Crystal record: La4Ga2Si5Ge (C2)

This crystal was modelled from La2GaSi3 (Imm2; itself a constructed crystal) by replacing 16.7% of the Si by Ge in an ordered pattern.

Method
Structure relaxed by r2SCAN in a DFT program. Relaxed separately: the hybrid HSE06, PBEsol and the machine-learned potential SevenNet-0.

Computing times, on virtual CPUs of a shared AMD EPYC server
Method | k-points | One run
r2SCAN | 6×6×6 | 3.8 min on 1 CPU
PBEsol | 6×6×6 | 2.4 min on 1 CPU
HSE06 | 6×6×6 | 3.4 min on 8 CPUs
SevenNet-0 | n/a | under 1 s on 1 CPU
One run is the wall time to compute the 12-atom cell from scratch, at fixed geometry with those k-points, plus any analysis of its bands, orbitals and charges, which differs between methods.

HSE06 tends to make a metal's bands too wide and its moments too large, so a GGA is often nearer to measurement. The density of states is a broadened average over interpolated bands, and can be 20% or more from the value at the Fermi level itself.

Structure
The crystal is monoclinic (C2). Its primitive cell in fractional coordinates:
a, b, c = 6.2, 6.199, 7.668 Å; α, β, γ = 89.43°, 113.85°, 91.4°
Ge 0.4145 0 0.8291
Si 0.9145 0.5 0.829
Si 0.5935 0.7433 0.6735
Si 0.0799 0.2567 0.6735
Si 0.42 0.7493 0.341
Si 0.921 0.2507 0.341
Ga 0.0851 0.5 0.1702
Ga 0.5882 0 0.1763
La 0 0 0
La 0.4996 0.5 0.9993
La 0.0039 0.7495 0.508
La 0.5041 0.2505 0.508

Stability
At 0 K, r2SCAN finds no imaginary vibration at the zone centre.

Properties
Formation energy (eV/atom): r2SCAN gives −0.771, HSE06 gives −0.774, PBEsol gives −0.754, SevenNet-0 gives −0.717
Volume per atom (Å³): r2SCAN gives 22.46, HSE06 gives 22.23, PBEsol gives 21.62, SevenNet-0 gives 22.46
Bulk modulus (GPa): SevenNet-0 gives 73
Density of states within 0.4 eV of E_F (states/eV per atom): r2SCAN gives 0.38, HSE06 gives 0.31, PBEsol gives 0.42

It has no band gap in r2SCAN. It has none in HSE06 either.